Relaxed structures from a DFT study of an O vacancy in a stack of amorphous SiO2 between W(110) electrodes with 1.8 more O per nm²

They can include metastable forms and reference structures, such as a clean host or a free molecule. Learned potentials proposed many of the starting structures, and made any amorphous part.

A periodic cell (O87Si42W80), relaxed in HSE06:
209
Lattice="10.3903 0 0 -0.9665 10.9352 0 -0.2517 0.1854 28.5245" pbc="T T T"
W 7.347 0.631 0.002
W 7.151 3.404 0.034
W 4.348 6.803 0.025
W 1.369 10.171 0.023
W 4.739 1.214 0.067
W 9.822 2.628 0.075
W 1.892 4.675 0.083
W 7.007 6.112 0.106
W 1.543 7.488 0.081
W 9.429 8.012 0.111
W 4.07 9.528 0.091
W 9.165 10.761 0.059
W 3.525 0.305 2.215
W 0.895 0.939 2.23
W 8.623 1.648 2.188
W 5.969 2.359 2.235
W 3.326 3.018 2.231
W 0.649 3.669 2.213
W 8.399 4.363 2.227
W 5.717 5.067 2.226
W 3.082 5.76 2.225
W 0.429 6.4 2.248
W 8.16 7.079 2.207
W 5.484 7.81 2.235
W 2.835 8.506 2.234
W 7.894 9.832 2.202
W 0.182 9.15 2.251
W 5.246 10.556 2.26
W 9.597 5.409 4.435
W 4.271 6.785 4.448
W 6.703 8.821 4.448
W 7.411 0.63 4.474
W 4.759 1.311 4.477
W 2.109 1.989 4.452
W 9.832 2.663 4.482
W 7.177 3.353 4.455
W 4.506 4.048 4.477
W 1.864 4.717 4.461
W 6.936 6.081 4.467
W 1.632 7.452 4.464
W 9.359 8.152 4.464
W 4.023 9.53 4.475
W 1.378 10.199 4.47
W 9.113 10.879 4.459
W 3.558 0.28 6.726
W 0.892 0.958 6.726
W 8.627 1.658 6.728
W 3.315 3.017 6.71
W 0.647 3.695 6.658
W 8.372 4.378 6.706
W 5.722 5.069 6.683
W 3.041 5.759 6.733
W 0.409 6.413 6.686
W 8.149 7.135 6.665
W 5.472 7.798 6.666
W 2.826 8.484 6.68
W 0.205 9.129 6.704
W 7.927 9.892 6.686
W 5.25 10.553 6.732
W 5.966 2.334 6.766
W 4.243 6.863 8.745
W 2.005 1.99 8.829
W 7.176 3.387 8.836
W 9.633 5.386 8.788
W 6.707 8.813 8.825
W 9.78 2.693 8.915
W 1.842 4.742 8.86
W 6.97 6.155 8.865
W 9.376 8.148 8.854
W 4.09 9.484 8.871
W 1.459 10.123 8.863
W 9.126 10.78 8.875
W 4.451 4.002 9.02
W 7.375 0.589 9.119
W 4.719 1.324 9.055
W 1.63 7.486 9.24
O 2.986 0.696 10.046
O 0.44 1.502 10.333
O 6.191 4.605 10.27
O 8.216 2.429 10.44
O 3.191 4.842 10.56
O 4.475 2.715 10.736
Si 7.658 7.79 10.915
Si 6.042 9.806 11.018
O 1.439 7.441 11.142
O 9.252 7.449 11.331
Si 6.929 5.537 11.464
Si 3.42 3.607 11.62
O 4.553 9.532 11.741
Si 0.773 1.923 11.906
O 2.04 2.884 11.975
Si 8.373 2.991 11.993
O 7.052 8.868 12.019
O 8.096 4.579 12.062
Si 0.225 7.594 12.205
O 9.876 2.703 12.467
O 5.84 5.905 12.593
O 1.036 0.662 12.828
O 0.096 9.051 12.852
O 7.327 2.292 12.967
O 3.965 4.166 13.029
O 2.354 10.265 12.999
Si 3.927 10.031 13.147
O 5.509 0.544 13.43
O 0.401 6.574 13.478
Si 0.827 10.334 13.452
Si 4.886 5.289 13.734
Si 6.759 1.279 14.072
O 4.269 9.063 14.407
O 7.902 0.224 14.522
O 4.067 6.447 14.469
O 5.766 4.607 14.866
Si 0.722 6.988 15.026
O 2.074 7.871 15.113
O 0.664 10.375 15.056
Si 3.688 7.809 15.257
O 6.209 2.063 15.365
O -0.424 7.97 15.589
Si 8.534 0.208 16.011
Si 6.139 3.546 15.985
O 0.866 5.756 16.037
Si -0.19 9.485 16.107
O 8.73 10.086 16.214
O 9.07 1.685 16.305
O 7.655 3.96 16.39
Si 8.802 3.05 17.083
O -0.131 3.686 17.12
O 6.432 10.774 17.056
O 5.038 3.521 17.168
Si 0.97 4.819 17.337
O 2.48 4.255 17.36
O 0.55 9.496 17.531
Si 4.134 7.868 17.668
O 5.055 0.364 18.023
Si 3.723 3.572 18.125
O 4.826 6.459 18.114
O 5.167 8.946 18.311
Si 5.482 10.524 18.287
O 2.667 8.147 18.365
O 3.24 2.108 18.599
O 8.194 2.813 18.553
O 0.599 5.488 18.771
Si 1.452 9.148 18.814
Si 4.003 0.813 19.169
O 6.711 4.959 19.436
O 2.024 10.53 19.434
O 4.151 4.395 19.457
Si 5.219 5.614 19.454
O 7.092 0.151 19.669
Si 7.734 3.738 19.796
O 0.505 8.512 19.955
Si 0.188 5.007 20.272
O 9.09 4.385 20.373
O 4.862 1.17 20.499
O 5.02 6.576 20.724
Si 6.453 1.15 20.795
O 7.019 2.673 20.777
O 1.298 3.934 20.783
O 0.191 6.271 21.256
Si 0.256 7.866 21.417
O 4.1 8.739 22.012
Si 5.111 7.458 22.069
O 9.259 8.369 22.088
Si 1.908 3.594 22.243
O 6.792 0.549 22.25
O 2.806 2.248 22.313
O 6.666 7.833 22.282
O 1.513 8.185 22.372
O 2.324 10.643 22.599
O 2.829 4.811 22.738
Si 2.743 9.111 22.84
O 9.221 1.444 22.85
Si 7.961 8.419 23.053
O 0.642 3.376 23.238
Si 7.998 0.476 23.31
O 4.603 6.611 23.329
Si 2.779 1.02 23.381
O 7.607 9.928 23.46
O 1.212 0.887 23.838
Si 0.031 1.996 23.803
Si 3.781 5.364 23.902
O 4.886 4.288 24.383
O 8.274 7.63 24.438
O 2.981 8.862 24.416
O 3.712 1.222 24.691
O 7.489 0.987 24.772
O 7.359 3.594 24.961
O 9.7 2.312 25.227
O 2.886 5.8 25.157
Si 6.08 4.451 25.45
Si 8.11 2.284 25.511
O 6.553 6.001 25.551
Si 7.9 6.867 25.802
Si 2.564 8.844 25.961
Si 3.387 1.006 26.305
O 1.56 7.595 26.334
O 1.822 10.274 26.318
O 9.11 5.944 26.362
O 1.932 1.832 26.451
Si 2.169 5.977 26.603
O 5.582 3.914 26.889
O 3.899 8.551 26.869
O 7.547 7.863 27.097
O 7.931 2.302 27.155
O 7.298 10.581 27.392
W 9.407 5.522 28.23
W 1.801 2.163 28.297
W 4.284 4.337 28.521
W 6.47 9.082 28.518

A periodic cell (O88Si42W80), relaxed in HSE06:
210
Lattice="10.3903 0 0 -0.9665 10.9352 0 -0.2517 0.1854 28.5245" pbc="T T T"
W 7.146 3.403 0.029
W 4.342 6.804 0.022
W 1.364 10.177 0.023
W 4.736 1.218 0.068
W 9.815 2.628 0.072
W 1.883 4.672 0.092
W 7 6.109 0.102
W 1.538 7.496 0.085
W 9.423 8.014 0.109
W 4.067 9.532 0.089
W 9.16 10.761 0.056
W 3.521 0.305 2.213
W 0.892 0.939 2.226
W 8.619 1.648 2.182
W 5.966 2.36 2.231
W 3.323 3.018 2.231
W 0.645 3.669 2.214
W 8.396 4.363 2.223
W 5.713 5.068 2.219
W 3.078 5.762 2.223
W 0.424 6.401 2.245
W 8.156 7.079 2.203
W 5.48 7.81 2.229
W 2.831 8.508 2.232
W 0.178 9.151 2.249
W 7.891 9.832 2.196
W 5.242 10.557 2.257
W 2.108 1.987 4.45
W 7.174 3.355 4.446
W 9.594 5.41 4.429
W 4.265 6.786 4.442
W 6.7 8.822 4.44
W 7.407 0.631 4.466
W 4.757 1.31 4.472
W 9.83 2.663 4.476
W 4.501 4.049 4.47
W 1.859 4.718 4.459
W 6.931 6.083 4.461
W 1.628 7.452 4.462
W 9.357 8.15 4.458
W 4.019 9.53 4.472
W 1.375 10.198 4.466
W 9.111 10.879 4.451
W 3.561 0.271 6.723
W 0.89 0.956 6.717
W 8.629 1.661 6.711
W 3.312 3.014 6.704
W 0.647 3.696 6.653
W 8.372 4.376 6.696
W 5.719 5.069 6.672
W 3.036 5.755 6.73
W 0.404 6.412 6.686
W 8.145 7.133 6.654
W 5.46 7.806 6.656
W 2.821 8.482 6.68
W 0.198 9.126 6.699
W 7.927 9.891 6.67
W 5.245 10.551 6.726
W 5.963 2.338 6.752
W 4.235 6.865 8.732
W 2.004 1.983 8.815
W 7.178 3.395 8.827
W 9.628 5.379 8.776
W 6.954 6.148 8.84
W 6.707 8.808 8.785
W 9.784 2.693 8.908
W 1.848 4.729 8.866
W 9.359 8.145 8.861
W 4.097 9.483 8.933
W 1.456 10.114 8.852
W 9.13 10.783 8.867
W 4.731 1.325 9.024
W 4.454 4.003 9.017
W 7.399 0.621 9.058
W 1.61 7.472 9.212
O 2.998 0.687 10.024
O 0.432 1.482 10.322
O 6.192 4.613 10.263
O 8.22 2.453 10.438
O 3.174 4.765 10.589
O 4.519 2.667 10.7
Si 7.576 7.815 10.911
Si 6.041 9.894 10.916
O 1.398 7.387 11.125
O 9.198 7.563 11.301
O 4.405 9.671 11.388
Si 6.914 5.547 11.465
Si 3.446 3.509 11.608
Si 0.757 1.896 11.896
O 2.099 2.744 11.988
Si 8.393 3.01 11.991
O 6.909 8.903 11.989
O 8.071 4.588 12.076
Si 0.184 7.582 12.175
O 9.92 2.787 12.421
O 5.801 5.881 12.58
O 0.888 0.624 12.837
O 0.179 9.028 12.848
Si 3.87 10.062 12.881
O 2.328 10.48 12.913
O 7.421 2.256 13.003
O 4.039 4.006 13.017
O 5.666 0.424 13.301
O 0.264 6.536 13.443
Si 0.814 10.365 13.428
Si 4.88 5.194 13.705
O 4.196 8.871 13.905
Si 6.807 1.221 14.063
O 3.946 6.295 14.381
O 7.944 0.211 14.611
O 5.785 4.589 14.862
Si 3.619 7.77 14.914
O 2.019 7.856 14.908
Si 0.672 6.965 14.968
O 0.702 10.372 15.038
O 6.13 2.007 15.301
O -0.419 7.973 15.588
Si 6.103 3.481 15.959
O 0.895 5.778 16.023
Si -0.13 9.479 16.107
Si 7.547 11.036 16.119
O 8.804 10.091 16.275
O 7.609 3.853 16.418
O 4.184 8.071 16.389
O 8.933 1.562 16.586
O -0.131 3.645 16.926
Si 8.797 3.039 17.145
O 4.997 3.494 17.135
O 6.414 10.444 17.075
Si 0.937 4.783 17.288
O 2.455 4.248 17.403
O 0.667 9.468 17.5
O 5.12 0.36 18.035
Si 4.174 7.904 17.993
Si 3.714 3.552 18.129
O 4.847 6.473 18.295
Si 5.52 10.497 18.381
O 3.25 2.077 18.588
O 2.655 8.085 18.555
O 8.353 2.996 18.68
O 0.468 5.387 18.727
O 5.119 8.979 18.744
Si 1.464 9.16 18.86
Si 4.051 0.811 19.17
O 4.183 4.324 19.477
O 2.072 10.535 19.454
O 7.203 0.297 19.637
O 6.734 5.004 19.558
Si 5.214 5.568 19.585
Si 7.788 3.826 19.932
O 0.431 8.611 19.97
Si 0.206 5.018 20.291
O 4.917 1.189 20.491
O 9.097 4.486 20.594
Si 6.506 1.201 20.806
O 1.326 3.938 20.767
O 7.051 2.725 20.853
O 4.951 6.464 20.888
O 0.352 6.322 21.201
Si 0.252 7.904 21.414
O 4.077 8.733 22.031
O 9.22 8.293 22.077
O 6.832 0.543 22.24
Si 1.937 3.622 22.235
Si 5.076 7.45 22.153
O 2.847 2.287 22.326
O 6.631 7.835 22.323
O 1.467 8.281 22.393
O 2.373 10.695 22.606
O 2.853 4.85 22.716
O 9.253 1.454 22.844
Si 2.735 9.152 22.855
Si 7.949 8.404 23.064
O 0.667 3.404 23.227
Si 8.037 0.477 23.303
Si 2.81 1.059 23.392
O 7.65 9.93 23.447
O 4.572 6.673 23.461
O 1.24 0.922 23.837
Si 0.054 2.025 23.797
Si 3.761 5.375 23.929
O 4.875 4.299 24.389
O 2.964 8.891 24.43
O 8.266 7.63 24.453
O 3.73 1.248 24.714
O 7.524 0.984 24.764
O 7.348 3.588 24.952
O 9.711 2.347 25.214
O 2.811 5.742 25.162
Si 8.122 2.292 25.503
Si 6.074 4.446 25.452
O 6.555 5.992 25.569
Si 7.9 6.861 25.813
Si 2.55 8.852 25.973
Si 3.383 1.017 26.319
O 1.552 7.597 26.337
O 1.811 10.285 26.328
O 9.115 5.944 26.367
O 1.925 1.84 26.452
Si 2.147 5.977 26.619
O 5.574 3.903 26.888
O 3.89 8.553 26.871
O 7.936 2.304 27.147
O 7.545 7.862 27.102
O 7.293 10.578 27.387
W 9.404 5.52 28.238
W 1.797 2.166 28.299
W 7.092 0.817 28.521
W 4.276 4.337 28.52
W 6.464 9.082 28.516
